Relaxed structures from a DFT study of an adlayer of SiH3 on Si-terminated PtSi(011) (axes b < a < c)

They can include metastable forms and reference structures, such as a clean host or a free molecule. Learned potentials proposed many of the starting structures, and made any amorphous part.

A slab (H27Pt48Si57), relaxed in rev-vdW-DF2 with the first 48 atoms held:
132
Lattice="13.2958 0 0 -5.9615 11.8844 0 0 0 25" pbc="T T F"
Si 6.135 1.099 6
Si 12.101 1.52 6
Si 1.321 4.07 6
Si 7.286 4.491 6
Si -3.494 7.041 6
Si 2.472 7.462 6
Si 4.988 10.012 6
Si -2.342 10.433 6
Pt 3.877 0.831 6.859
Pt 8.06 2.352 6.859
Pt -0.938 3.802 6.859
Pt 3.245 5.323 6.859
Pt 7.544 6.773 6.859
Pt -1.569 8.294 6.859
Pt 2.729 9.744 6.859
Pt 6.912 11.265 6.859
Pt 10.164 0.376 7.21
Pt 1.167 1.826 7.21
Pt 5.35 3.347 7.21
Pt 9.648 4.797 7.21
Pt 0.535 6.318 7.21
Pt 4.834 7.768 7.21
Pt -4.279 9.289 7.21
Pt 0.019 10.739 7.21
Si 7.906 0.108 8.069
Si 10.422 2.658 8.069
Si 3.091 3.079 8.069
Si 5.607 5.629 8.069
Si -1.723 6.051 8.069
Si 0.793 8.601 8.069
Si 6.758 9.022 8.069
Si -4.021 11.572 8.069
Si 4.608 0.151 9.099
Si 7.124 2.701 9.099
Si -0.206 3.122 9.099
Si 2.31 5.672 9.099
Si 8.275 6.093 9.099
Si -2.505 8.643 9.099
Si 3.461 9.065 9.099
Si 5.977 11.615 9.099
Pt 0.567 0.984 9.958
Pt 4.866 2.433 9.958
Pt 9.049 3.955 9.958
Pt 0.051 5.405 9.958
Pt 4.234 6.926 9.958
Pt 8.533 8.376 9.958
Pt -0.58 9.897 9.958
Pt 3.719 11.347 9.958
Pt 6.936 0.473 10.245
Pt 11.179 1.958 10.264
Pt 2.12 3.446 10.264
Pt 6.365 4.928 10.259
Pt -2.679 6.402 10.26
Pt 1.554 7.9 10.261
Pt 5.793 9.391 10.265
Pt -3.264 10.873 10.254
Si 2.842 1.3 11.089
Si 8.927 1.65 11.077
Si -1.946 4.256 11.147
Si 4.123 4.611 11.086
Si 6.51 7.244 11.08
Si -0.689 7.579 11.085
Si 1.701 10.211 11.082
Si 7.786 10.562 11.096
Si -0.462 1.197 12.3
Si 5.501 1.643 12.296
Si 8.04 4.183 12.274
Si 0.659 4.601 12.318
Si 3.227 7.138 12.289
Si 9.163 7.568 12.281
Si -1.576 10.115 12.281
Si 4.357 10.544 12.294
Pt 10.492 0.98 13.01
Pt 1.513 2.384 13.041
Pt 10.023 5.391 13.03
Pt 0.883 6.909 13.042
Pt -3.922 9.872 13.02
Pt 0.405 11.334 13.012
Pt 5.689 3.943 13.051
Pt 7.218 6.344 13.147
Pt 5.196 8.349 13.051
Pt 3.566 0.398 13.157
Pt 7.811 1.9 13.164
Pt 2.985 4.848 13.158
Pt -1.818 7.834 13.153
Pt 2.417 9.319 13.164
Pt 6.663 10.795 13.181
Pt -1.237 3.395 13.415
Si 1.313 0.11 14.142
Si 3.787 2.709 14.12
Si 9.721 3.188 14.121
Si 4.943 6.097 14.116
Si 7.465 8.651 14.128
Si 0.136 9.084 14.105
Si 2.645 11.632 14.112
Si -1.009 5.749 14.215
Si -0.721 2.692 15.661
H 12.301 1.234 15.85
H 0.701 2.941 16.03
H -1.134 11.11 16.104
H 7.528 3.912 16.221
H -3.724 7.63 16.245
Si 8.982 3.593 16.321
Si 8.09 7.814 16.256
Si -0.628 9.714 16.255
Si 4.159 2.439 16.433
H 7.446 6.479 16.447
Si 4.402 6.593 16.356
Si 3.182 11.214 16.375
Si -0.329 6.032 16.467
H 2.925 6.761 16.491
H 0.359 7.357 16.502
Si -4.856 11.666 16.482
H 3.171 9.746 16.647
H -1.541 3.391 16.709
H 5.072 7.875 16.731
H -1.739 8.849 16.748
H 4.539 11.764 16.671
H 5.595 2.69 16.753
H -3.784 10.676 16.822
H 7.116 11.046 16.778
H 3.803 1.059 16.868
H 9.704 4.757 16.914
H 0.685 5.026 16.893
H 9.163 2.393 17.192
H 3.297 3.411 17.174
H 0.487 9.707 17.249
H 1.288 0.992 17.331
H 4.874 5.515 17.278
H 2.171 11.878 17.254
H -1.47 6.053 17.432
H 7.687 8.688 17.397

A slab (H27Pt48Si57), relaxed in rev-vdW-DF2 with the first 48 atoms held:
132
Lattice="13.2958 0 0 -5.9615 11.8844 0 0 0 25" pbc="T T F"
Si 6.135 1.099 6
Si 12.101 1.52 6
Si 1.321 4.07 6
Si 7.286 4.491 6
Si -3.494 7.041 6
Si 2.472 7.462 6
Si 4.988 10.012 6
Si -2.342 10.433 6
Pt 3.877 0.831 6.859
Pt 8.06 2.352 6.859
Pt -0.938 3.802 6.859
Pt 3.245 5.323 6.859
Pt 7.544 6.773 6.859
Pt -1.569 8.294 6.859
Pt 2.729 9.744 6.859
Pt 6.912 11.265 6.859
Pt 10.164 0.376 7.21
Pt 1.167 1.826 7.21
Pt 5.35 3.347 7.21
Pt 9.648 4.797 7.21
Pt 0.535 6.318 7.21
Pt 4.834 7.768 7.21
Pt -4.279 9.289 7.21
Pt 0.019 10.739 7.21
Si 7.906 0.108 8.069
Si 10.422 2.658 8.069
Si 3.091 3.079 8.069
Si 5.607 5.629 8.069
Si -1.723 6.051 8.069
Si 0.793 8.601 8.069
Si 6.758 9.022 8.069
Si -4.021 11.572 8.069
Si 4.608 0.151 9.099
Si 7.124 2.701 9.099
Si -0.206 3.122 9.099
Si 2.31 5.672 9.099
Si 8.275 6.093 9.099
Si -2.505 8.643 9.099
Si 3.461 9.065 9.099
Si 5.977 11.615 9.099
Pt 0.567 0.984 9.958
Pt 4.866 2.433 9.958
Pt 9.049 3.955 9.958
Pt 0.051 5.405 9.958
Pt 4.234 6.926 9.958
Pt 8.533 8.376 9.958
Pt -0.58 9.897 9.958
Pt 3.719 11.347 9.958
Pt 6.936 0.474 10.249
Pt -3.264 10.872 10.248
Pt 11.181 1.958 10.264
Pt 2.119 3.446 10.271
Pt 6.362 4.929 10.257
Pt -2.677 6.404 10.256
Pt 1.553 7.896 10.265
Pt 5.793 9.392 10.265
Si 2.84 1.301 11.085
Si 8.929 1.65 11.075
Si -1.943 4.256 11.143
Si 4.12 4.611 11.091
Si 6.511 7.244 11.078
Si -0.688 7.577 11.09
Si 1.698 10.211 11.081
Si 7.786 10.564 11.095
Si -0.457 1.205 12.302
Si 5.503 1.643 12.293
Si 8.032 4.184 12.264
Si 0.658 4.594 12.328
Si 3.222 7.129 12.293
Si 9.163 7.575 12.281
Si -1.566 10.115 12.289
Si 4.362 10.547 12.287
Pt 10.494 0.982 13.01
Pt 5.689 3.947 13.041
Pt 10.017 5.401 13.014
Pt 5.196 8.351 13.045
Pt -3.918 9.876 13.008
Pt 0.407 11.331 13.021
Pt 3.568 0.396 13.145
Pt 1.513 2.387 13.063
Pt 7.219 6.351 13.149
Pt 0.873 6.897 13.066
Pt 7.811 1.896 13.162
Pt 2.986 4.846 13.17
Pt -1.815 7.843 13.16
Pt 2.423 9.307 13.152
Pt 6.667 10.803 13.182
Pt -1.253 3.396 13.414
Si 1.321 0.103 14.145
Si 3.794 2.707 14.123
Si 9.702 3.2 14.111
Si 4.947 6.101 14.115
Si 7.462 8.659 14.123
Si 0.155 9.079 14.121
Si 2.653 11.624 14.106
Si -1.041 5.741 14.216
H 12.626 1.18 15.686
Si -0.811 2.665 15.663
H 7.475 4.186 16.026
H 0.424 3.283 16.243
H 4.902 10.965 16.199
Si 8.862 3.688 16.257
H -3.712 7.858 16.32
Si 8.094 7.941 16.288
Si 3.412 11.042 16.27
Si 4.346 2.264 16.375
Si 4.388 6.564 16.354
Si -0.195 9.785 16.351
H 0.395 11.159 16.439
Si -0.7 6.063 16.536
H 7.527 6.581 16.529
H 2.916 6.788 16.46
Si -4.735 11.766 16.499
H 5.787 2.576 16.605
H 11.386 2.924 16.649
H -1.654 9.864 16.647
H 4.113 0.822 16.684
H 2.879 9.706 16.671
H 0.757 6.204 16.828
H -1.397 7.347 16.843
H 5.097 7.806 16.786
H 9.664 4.769 16.904
H -3.672 10.78 16.874
H 7.243 11.224 16.936
H 8.813 2.49 17.146
H 1.495 1.17 17.203
H 4.791 5.436 17.249
H 8.969 0.168 17.293
H 3.497 3.097 17.282
H -1.284 5.023 17.427
H 7.606 8.847 17.37
H 0.494 8.925 17.358

A slab (H27Pt48Si57), relaxed in rev-vdW-DF2 with the first 48 atoms held:
132
Lattice="13.2958 0 0 -5.9615 11.8844 0 0 0 25" pbc="T T F"
Si 6.135 1.099 6
Si 12.101 1.52 6
Si 1.321 4.07 6
Si 7.286 4.491 6
Si -3.494 7.041 6
Si 2.472 7.462 6
Si 4.988 10.012 6
Si -2.342 10.433 6
Pt 3.877 0.831 6.859
Pt 8.06 2.352 6.859
Pt -0.938 3.802 6.859
Pt 3.245 5.323 6.859
Pt 7.544 6.773 6.859
Pt -1.569 8.294 6.859
Pt 2.729 9.744 6.859
Pt 6.912 11.265 6.859
Pt 10.164 0.376 7.21
Pt 1.167 1.826 7.21
Pt 5.35 3.347 7.21
Pt 9.648 4.797 7.21
Pt 0.535 6.318 7.21
Pt 4.834 7.768 7.21
Pt -4.279 9.289 7.21
Pt 0.019 10.739 7.21
Si 7.906 0.108 8.069
Si 10.422 2.658 8.069
Si 3.091 3.079 8.069
Si 5.607 5.629 8.069
Si -1.723 6.051 8.069
Si 0.793 8.601 8.069
Si 6.758 9.022 8.069
Si -4.021 11.572 8.069
Si 4.608 0.151 9.099
Si 7.124 2.701 9.099
Si -0.206 3.122 9.099
Si 2.31 5.672 9.099
Si 8.275 6.093 9.099
Si -2.505 8.643 9.099
Si 3.461 9.065 9.099
Si 5.977 11.615 9.099
Pt 0.567 0.984 9.958
Pt 4.866 2.433 9.958
Pt 9.049 3.955 9.958
Pt 0.051 5.405 9.958
Pt 4.234 6.926 9.958
Pt 8.533 8.376 9.958
Pt -0.58 9.897 9.958
Pt 3.719 11.347 9.958
Pt 6.944 0.473 10.266
Pt 11.163 1.962 10.259
Pt 2.127 3.444 10.251
Pt 6.371 4.926 10.263
Pt -2.691 6.417 10.258
Pt 1.554 7.897 10.251
Pt 5.793 9.386 10.257
Pt -3.258 10.874 10.262
Si 2.86 1.296 11.094
Si -1.971 4.268 11.082
Si 4.13 4.609 11.09
Si 6.512 7.238 11.088
Si -0.688 7.582 11.083
Si 1.714 10.204 11.081
Si 7.796 10.553 11.08
Si 8.915 1.659 11.156
Si -0.437 1.181 12.282
Si 5.524 1.614 12.301
Si 8.053 4.129 12.329
Si 0.693 4.616 12.282
Si 3.242 7.146 12.298
Si 9.17 7.567 12.286
Si -1.582 10.104 12.288
Si 4.378 10.547 12.271
Pt 10.528 0.978 13.026
Pt 1.527 2.406 13.006
Pt 5.692 3.912 13.043
Pt 10.02 5.368 13.028
Pt 0.896 6.929 13.031
Pt 5.216 8.344 13.042
Pt -3.918 9.874 13.037
Pt 0.41 11.298 13.002
Pt -1.237 3.37 13.149
Pt 3.573 0.399 13.181
Pt 3.001 4.856 13.16
Pt 7.233 6.326 13.159
Pt -1.814 7.819 13.159
Pt 2.435 9.323 13.178
Pt 6.681 10.783 13.153
Pt 7.821 1.889 13.432
Si 1.302 0.15 14.125
Si 3.752 2.703 14.128
Si -1.004 5.678 14.103
Si 4.964 6.092 14.126
Si 7.48 8.637 14.115
Si 0.149 9.065 14.116
Si 2.748 11.598 14.123
Si 9.829 3.161 14.211
Si 6.987 1.828 15.708
H 6.042 0.698 15.957
H 1.376 4.999 15.958
H 6.278 3.086 16.097
Si -0.088 5.13 16.211
H 9.364 7.19 16.165
H 4.519 10.073 16.155
H -1.606 10.641 16.206
Si 0.41 0.269 16.316
Si 8.357 8.285 16.274
Si -0.706 9.452 16.283
Si 3.549 11.195 16.304
H -0.386 1.526 16.431
Si 9.646 3.979 16.424
Si 4.563 6.537 16.411
Si 3.516 2.567 16.474
H 10.524 5.186 16.503
H 6.829 10.989 16.512
H 4.835 7.984 16.643
H 8.079 1.665 16.723
H 2.037 2.642 16.678
H -0.598 3.834 16.747
H 8.246 4.438 16.669
H -1.493 8.27 16.739
H -4.24 9.526 16.725
H 10.232 0.517 16.807
H 3.151 6.243 16.791
H 4.016 1.299 17.077
H 4.136 3.732 17.167
H -0.318 6.207 17.222
H 5.495 5.729 17.254
H 7.32 7.914 17.284
H 0.393 9.71 17.261
H 2.479 10.801 17.267
H 1.462 0.217 17.376
H 10.071 3.019 17.487

A slab (H27Pt48Si57), relaxed in rev-vdW-DF2 with the first 48 atoms held:
132
Lattice="13.2958 0 0 -5.9615 11.8844 0 0 0 25" pbc="T T F"
Si 6.135 1.099 6
Si 12.101 1.52 6
Si 1.321 4.07 6
Si 7.286 4.491 6
Si -3.494 7.041 6
Si 2.472 7.462 6
Si 4.988 10.012 6
Si -2.342 10.433 6
Pt 3.877 0.831 6.859
Pt 8.06 2.352 6.859
Pt -0.938 3.802 6.859
Pt 3.245 5.323 6.859
Pt 7.544 6.773 6.859
Pt -1.569 8.294 6.859
Pt 2.729 9.744 6.859
Pt 6.912 11.265 6.859
Pt 10.164 0.376 7.21
Pt 1.167 1.826 7.21
Pt 5.35 3.347 7.21
Pt 9.648 4.797 7.21
Pt 0.535 6.318 7.21
Pt 4.834 7.768 7.21
Pt -4.279 9.289 7.21
Pt 0.019 10.739 7.21
Si 7.906 0.108 8.069
Si 10.422 2.658 8.069
Si 3.091 3.079 8.069
Si 5.607 5.629 8.069
Si -1.723 6.051 8.069
Si 0.793 8.601 8.069
Si 6.758 9.022 8.069
Si -4.021 11.572 8.069
Si 4.608 0.151 9.099
Si 7.124 2.701 9.099
Si -0.206 3.122 9.099
Si 2.31 5.672 9.099
Si 8.275 6.093 9.099
Si -2.505 8.643 9.099
Si 3.461 9.065 9.099
Si 5.977 11.615 9.099
Pt 0.567 0.984 9.958
Pt 4.866 2.433 9.958
Pt 9.049 3.955 9.958
Pt 0.051 5.405 9.958
Pt 4.234 6.926 9.958
Pt 8.533 8.376 9.958
Pt -0.58 9.897 9.958
Pt 3.719 11.347 9.958
Pt 6.936 0.474 10.241
Pt 11.181 1.958 10.265
Pt 2.12 3.447 10.271
Pt 6.364 4.93 10.258
Pt -2.678 6.401 10.26
Pt 1.555 7.9 10.261
Pt 5.792 9.391 10.263
Pt -3.264 10.874 10.255
Si 2.838 1.302 11.092
Si 8.929 1.65 11.074
Si 4.123 4.611 11.092
Si 6.509 7.244 11.082
Si -0.689 7.578 11.084
Si 1.703 10.211 11.079
Si 7.785 10.563 11.096
Si -1.944 4.256 11.151
Si -0.457 1.203 12.304
Si 5.5 1.647 12.291
Si 8.042 4.187 12.273
Si 0.665 4.601 12.321
Si 3.226 7.132 12.29
Si 9.16 7.566 12.282
Si -1.581 10.116 12.278
Si 4.356 10.546 12.295
Pt 10.495 0.981 13.013
Pt 5.697 3.948 13.046
Pt 10.024 5.39 13.032
Pt 0.88 6.912 13.037
Pt 5.193 8.351 13.044
Pt -3.928 9.87 13.019
Pt 0.405 11.336 12.999
Pt 1.515 2.383 13.061
Pt -1.822 7.835 13.149
Pt 3.562 0.394 13.155
Pt 7.814 1.899 13.158
Pt 2.99 4.844 13.171
Pt 7.216 6.347 13.151
Pt 2.416 9.321 13.164
Pt 6.662 10.799 13.182
Pt -1.232 3.4 13.422
Si 1.312 0.108 14.148
Si 3.802 2.706 14.124
Si 9.721 3.186 14.121
Si 4.942 6.097 14.126
Si 7.459 8.652 14.13
Si 0.13 9.091 14.099
Si 2.639 11.632 14.111
Si -1.005 5.756 14.217
Si -0.723 2.705 15.674
H 12.286 1.252 15.872
H 0.7 2.943 16.047
H -1.364 11.063 15.989
H 5.879 1.48 16.143
H 2.838 7.25 16.146
H 7.518 3.873 16.236
Si -0.727 9.73 16.21
Si 4.613 2.258 16.288
Si 8.982 3.594 16.323
Si 4.245 6.773 16.274
H -3.759 7.596 16.256
Si 8.059 7.806 16.264
Si 3.147 11.239 16.385
Si -0.289 6.048 16.457
H 7.391 6.482 16.453
H 0.354 7.396 16.496
Si -4.871 11.657 16.485
H -1.54 3.419 16.715
H 5.1 7.92 16.711
H -1.766 8.791 16.724
H 3.062 9.781 16.689
H 4.529 11.729 16.672
H 0.771 5.07 16.839
H -3.821 10.644 16.824
H 7.089 11.062 16.777
H 9.68 4.783 16.893
H 4.902 3.54 16.994
H 3.633 1.471 17.094
H 8.129 0.086 17.245
H 9.204 2.411 17.207
H 0.363 9.868 17.225
H 1.301 0.979 17.333
H 4.317 5.695 17.305
H 7.669 8.688 17.403
H -1.401 6.016 17.455

A slab (H30Pt48Si58), relaxed in rev-vdW-DF2 with the first 48 atoms held:
136
Lattice="13.2958 0 0 -5.9615 11.8844 0 0 0 25" pbc="T T F"
Si 6.135 1.099 6
Si 12.101 1.52 6
Si 1.321 4.07 6
Si 7.286 4.491 6
Si -3.494 7.041 6
Si 2.472 7.462 6
Si 4.988 10.012 6
Si -2.342 10.433 6
Pt 3.877 0.831 6.859
Pt 8.06 2.352 6.859
Pt -0.938 3.802 6.859
Pt 3.245 5.323 6.859
Pt 7.544 6.773 6.859
Pt -1.569 8.294 6.859
Pt 2.729 9.744 6.859
Pt 6.912 11.265 6.859
Pt 10.164 0.376 7.21
Pt 1.167 1.826 7.21
Pt 5.35 3.347 7.21
Pt 9.648 4.797 7.21
Pt 0.535 6.318 7.21
Pt 4.834 7.768 7.21
Pt -4.279 9.289 7.21
Pt 0.019 10.739 7.21
Si 7.906 0.108 8.069
Si 10.422 2.658 8.069
Si 3.091 3.079 8.069
Si 5.607 5.629 8.069
Si -1.723 6.051 8.069
Si 0.793 8.601 8.069
Si 6.758 9.022 8.069
Si -4.021 11.572 8.069
Si 4.608 0.151 9.099
Si 7.124 2.701 9.099
Si -0.206 3.122 9.099
Si 2.31 5.672 9.099
Si 8.275 6.093 9.099
Si -2.505 8.643 9.099
Si 3.461 9.065 9.099
Si 5.977 11.615 9.099
Pt 0.567 0.984 9.958
Pt 4.866 2.433 9.958
Pt 9.049 3.955 9.958
Pt 0.051 5.405 9.958
Pt 4.234 6.926 9.958
Pt 8.533 8.376 9.958
Pt -0.58 9.897 9.958
Pt 3.719 11.347 9.958
Pt 6.94 0.456 10.248
Pt 6.365 4.933 10.246
Pt -2.696 6.414 10.236
Pt 2.128 3.447 10.279
Pt 1.556 7.898 10.259
Pt 5.789 9.384 10.267
Pt -3.266 10.87 10.255
Pt 11.166 1.938 10.356
Si 2.845 1.298 11.081
Si 8.903 1.657 11.055
Si -1.971 4.273 11.078
Si 4.12 4.626 11.098
Si 6.511 7.242 11.091
Si -0.697 7.594 11.06
Si 1.73 10.198 11.14
Si 7.788 10.553 11.086
Si -0.408 1.188 12.273
Si 5.496 1.654 12.282
Si 8.05 4.19 12.275
Si 0.719 4.604 12.286
Si 3.222 7.16 12.307
Si 9.164 7.585 12.297
Si -1.594 10.114 12.267
Si 4.345 10.556 12.314
Pt 5.706 3.962 13.005
Pt 10.048 5.39 12.992
Pt 0.885 6.934 13.005
Pt -3.924 9.889 13.037
Pt 0.375 11.338 12.995
Pt 3.568 0.405 13.142
Pt 7.812 1.896 13.133
Pt 1.537 2.4 13.079
Pt -1.219 3.37 13.143
Pt -1.814 7.828 13.133
Pt 5.191 8.347 13.051
Pt 3.004 4.874 13.191
Pt 7.233 6.352 13.165
Pt 6.684 10.81 13.179
Pt 10.564 0.95 13.287
Pt 2.44 9.369 13.421
Si 3.804 2.729 14.121
Si 9.741 3.178 14.094
Si -0.992 5.68 14.084
Si 7.467 8.658 14.136
Si 0.105 9.117 14.11
Si 1.342 0.134 14.17
Si 4.988 6.072 14.166
Si 2.543 11.697 14.257
Si 11.307 0.692 15.54
H -0.697 1.416 15.719
Si 2.99 8.74 15.674
H 2.863 7.257 15.822
H 5.479 11.163 15.998
H 1.195 4.63 16.067
H 4.354 9.172 16.095
Si 9.267 4.089 16.227
H 7.814 4.415 16.193
Si -0.229 5.044 16.233
Si -0.958 9.147 16.226
Si 4.606 2.183 16.274
H 10.045 5.365 16.318
H -1.912 7.996 16.257
H -1.74 10.413 16.276
H 4.679 0.702 16.396
H 5.981 2.739 16.396
Si 7.857 8.41 16.449
Si 1.351 0.329 16.538
H 10.372 1.361 16.494
Si 4.838 5.898 16.531
Si 8.089 0.098 16.579
H 2.055 9.296 16.698
H 7.968 1.566 16.812
H -1.012 3.881 16.756
H 7.936 6.97 16.831
H -4.159 9.083 16.817
H 0.771 11.39 16.779
H 1.326 1.778 16.902
H 3.539 5.275 16.919
H 5.942 4.991 16.966
H -3.331 11.625 17.035
H -0.308 6.165 17.219
H 5.016 7.193 17.244
H 6.736 9.054 17.199
H -5.729 11.498 17.216
H 3.74 2.728 17.363
H 9.583 3.266 17.431
H -0.061 9.039 17.415
H 3.076 11.402 17.573

A slab (H30Pt48Si58), relaxed in rev-vdW-DF2 with the first 48 atoms held:
136
Lattice="13.2958 0 0 -5.9615 11.8844 0 0 0 25" pbc="T T F"
Si 6.135 1.099 6
Si 12.101 1.52 6
Si 1.321 4.07 6
Si 7.286 4.491 6
Si -3.494 7.041 6
Si 2.472 7.462 6
Si 4.988 10.012 6
Si -2.342 10.433 6
Pt 3.877 0.831 6.859
Pt 8.06 2.352 6.859
Pt -0.938 3.802 6.859
Pt 3.245 5.323 6.859
Pt 7.544 6.773 6.859
Pt -1.569 8.294 6.859
Pt 2.729 9.744 6.859
Pt 6.912 11.265 6.859
Pt 10.164 0.376 7.21
Pt 1.167 1.826 7.21
Pt 5.35 3.347 7.21
Pt 9.648 4.797 7.21
Pt 0.535 6.318 7.21
Pt 4.834 7.768 7.21
Pt -4.279 9.289 7.21
Pt 0.019 10.739 7.21
Si 7.906 0.108 8.069
Si 10.422 2.658 8.069
Si 3.091 3.079 8.069
Si 5.607 5.629 8.069
Si -1.723 6.051 8.069
Si 0.793 8.601 8.069
Si 6.758 9.022 8.069
Si -4.021 11.572 8.069
Si 4.608 0.151 9.099
Si 7.124 2.701 9.099
Si -0.206 3.122 9.099
Si 2.31 5.672 9.099
Si 8.275 6.093 9.099
Si -2.505 8.643 9.099
Si 3.461 9.065 9.099
Si 5.977 11.615 9.099
Pt 0.567 0.984 9.958
Pt 4.866 2.433 9.958
Pt 9.049 3.955 9.958
Pt 0.051 5.405 9.958
Pt 4.234 6.926 9.958
Pt 8.533 8.376 9.958
Pt -0.58 9.897 9.958
Pt 3.719 11.347 9.958
Pt 2.127 3.442 10.247
Pt -2.7 6.414 10.245
Pt 6.944 0.473 10.263
Pt 11.165 1.962 10.261
Pt 6.369 4.928 10.261
Pt 1.539 7.878 10.342
Pt 5.798 9.386 10.264
Pt -3.259 10.877 10.258
Si 2.858 1.301 11.093
Si 8.919 1.659 11.146
Si -1.962 4.27 11.072
Si 4.125 4.608 11.09
Si 6.518 7.238 11.088
Si -0.72 7.596 11.059
Si 1.712 10.205 11.073
Si 7.796 10.558 11.084
Si -0.418 1.2 12.285
Si 5.516 1.622 12.295
Si 8.056 4.117 12.327
Si 0.707 4.648 12.306
Si 3.277 7.16 12.267
Si 9.18 7.586 12.287
Si -1.6 10.11 12.266
Si 4.407 10.565 12.265
Pt 10.547 0.992 13.033
Pt 1.54 2.436 13.02
Pt 5.705 3.923 13.031
Pt 10.021 5.372 12.998
Pt 5.233 8.357 13.049
Pt -3.918 9.893 13.023
Pt 0.407 11.293 12.975
Pt -1.226 3.385 13.142
Pt -1.8 7.803 13.149
Pt 3.57 0.412 13.181
Pt 3.035 4.89 13.178
Pt 7.262 6.328 13.151
Pt 2.464 9.352 13.165
Pt 6.692 10.805 13.165
Pt 0.976 6.944 13.279
Pt 7.81 1.859 13.403
Si 1.31 0.173 14.134
Si 3.766 2.714 14.132
Si 7.489 8.652 14.126
Si 0.078 9.127 14.088
Si 2.778 11.605 14.115
Si 9.816 3.158 14.185
Si -1.054 5.668 14.158
Si 5.037 6.095 14.155
Si 1.842 6.942 15.513
Si 6.958 1.669 15.671
H 2.96 7.908 15.752
H 6.103 0.469 15.921
H 2.359 5.592 15.867
H 6.137 2.857 16.047
H 4.532 10.05 16.138
H 9.476 7.37 16.192
H -1.684 10.644 16.152
Si 0.444 0.3 16.335
Si 9.323 4.049 16.321
H 7.864 4.359 16.285
Si -0.679 4.8 16.34
Si 8.507 8.501 16.253
Si -0.715 9.514 16.28
Si 3.567 11.178 16.301
H -0.363 1.55 16.445
H 0.742 4.367 16.417
Si 3.592 2.571 16.482
H -1.486 3.558 16.507
H 10.036 5.351 16.475
Si 5.177 6.496 16.494
H 0.79 7.277 16.527
H -4.019 9.766 16.451
H 6.872 11.015 16.552
H 8.048 1.598 16.697
H 2.122 2.679 16.732
H 5.288 7.974 16.658
H 10.25 0.497 16.811
H -1.424 8.303 16.788
H 6.45 5.863 16.957
H 4.079 1.287 17.064
H 4.257 3.719 17.161
H 0.373 9.888 17.232
H 2.499 10.774 17.262
H 1.501 0.271 17.389
H 4.068 5.997 17.353
H 7.589 8.322 17.415
H 9.637 3.194 17.504
H -0.988 5.743 17.456

A slab (H30Pt48Si58), relaxed in rev-vdW-DF2 with the first 48 atoms held:
136
Lattice="13.2958 0 0 -5.9615 11.8844 0 0 0 25" pbc="T T F"
Si 6.135 1.099 6
Si 12.101 1.52 6
Si 1.321 4.07 6
Si 7.286 4.491 6
Si -3.494 7.041 6
Si 2.472 7.462 6
Si 4.988 10.012 6
Si -2.342 10.433 6
Pt 3.877 0.831 6.859
Pt 8.06 2.352 6.859
Pt -0.938 3.802 6.859
Pt 3.245 5.323 6.859
Pt 7.544 6.773 6.859
Pt -1.569 8.294 6.859
Pt 2.729 9.744 6.859
Pt 6.912 11.265 6.859
Pt 10.164 0.376 7.21
Pt 1.167 1.826 7.21
Pt 5.35 3.347 7.21
Pt 9.648 4.797 7.21
Pt 0.535 6.318 7.21
Pt 4.834 7.768 7.21
Pt -4.279 9.289 7.21
Pt 0.019 10.739 7.21
Si 7.906 0.108 8.069
Si 10.422 2.658 8.069
Si 3.091 3.079 8.069
Si 5.607 5.629 8.069
Si -1.723 6.051 8.069
Si 0.793 8.601 8.069
Si 6.758 9.022 8.069
Si -4.021 11.572 8.069
Si 4.608 0.151 9.099
Si 7.124 2.701 9.099
Si -0.206 3.122 9.099
Si 2.31 5.672 9.099
Si 8.275 6.093 9.099
Si -2.505 8.643 9.099
Si 3.461 9.065 9.099
Si 5.977 11.615 9.099
Pt 0.567 0.984 9.958
Pt 4.866 2.433 9.958
Pt 9.049 3.955 9.958
Pt 0.051 5.405 9.958
Pt 4.234 6.926 9.958
Pt 8.533 8.376 9.958
Pt -0.58 9.897 9.958
Pt 3.719 11.347 9.958
Pt 6.944 0.461 10.24
Pt 6.363 4.931 10.25
Pt -2.682 6.4 10.248
Pt 11.18 1.954 10.28
Pt 2.121 3.447 10.27
Pt 1.556 7.899 10.256
Pt 5.787 9.389 10.27
Pt -3.266 10.874 10.254
Si 2.836 1.302 11.087
Si 8.927 1.646 11.074
Si -1.944 4.257 11.144
Si 4.117 4.62 11.092
Si 6.508 7.243 11.08
Si -0.699 7.591 11.066
Si 1.722 10.199 11.133
Si 7.783 10.562 11.088
Si -0.481 1.2 12.298
Si 5.481 1.641 12.285
Si 8.053 4.2 12.272
Si 0.663 4.597 12.313
Si 3.206 7.139 12.297
Si 9.158 7.573 12.284
Si -1.598 10.129 12.262
Si 4.33 10.541 12.305
Pt 10.465 0.969 13.044
Pt 1.503 2.379 13.049
Pt 5.695 3.941 13.021
Pt 10.037 5.397 13.012
Pt 0.871 6.932 12.985
Pt 5.171 8.322 13.049
Pt -3.94 9.879 13.018
Pt 0.386 11.346 12.986
Pt 7.791 1.927 13.139
Pt 7.216 6.343 13.144
Pt -1.826 7.848 13.135
Pt 3.544 0.405 13.156
Pt 2.978 4.849 13.171
Pt 6.639 10.791 13.16
Pt -1.227 3.393 13.409
Pt 2.439 9.362 13.409
Si 1.282 0.108 14.138
Si 3.785 2.72 14.124
Si 9.73 3.19 14.134
Si 4.96 6.05 14.148
Si 7.451 8.656 14.119
Si 0.108 9.129 14.098
Si -1.003 5.76 14.188
Si 2.594 11.704 14.189
Si -0.738 2.736 15.676
Si 3.109 8.841 15.658
H 3.044 7.361 15.828
H 12.075 1.355 15.993
H 0.717 2.797 15.991
H 4.478 9.323 16.024
H -1.778 10.645 15.993
Si -0.947 9.425 16.189
Si 9.223 3.96 16.319
Si 7.905 7.94 16.325
Si 4.257 2.106 16.356
H 7.739 4.111 16.373
H 9.871 5.304 16.405
Si -0.093 5.994 16.369
H 7.449 6.524 16.435
H 0.576 7.332 16.374
H -1.855 8.269 16.442
Si 8.399 0.214 16.506
Si 4.722 5.824 16.499
Si -5.007 11.651 16.467
H 3.777 0.71 16.567
H 8.174 1.683 16.582
H 5.732 2.142 16.578
H 0.983 4.983 16.573
H -3.923 7.978 16.578
H -1.392 3.627 16.688
H 2.191 9.381 16.711
H 6.904 11.159 16.72
H 3.346 5.365 16.843
H -4.051 10.546 16.794
H 5.682 4.74 16.884
H 1.204 11.468 17.053
H 3.554 2.984 17.338
H 5.054 7.051 17.278
H 7.176 8.746 17.348
H 3.636 11.743 17.326
H 1.251 0.925 17.356
H -0.053 9.599 17.369
H 9.691 3.137 17.469
H -1.069 5.957 17.498
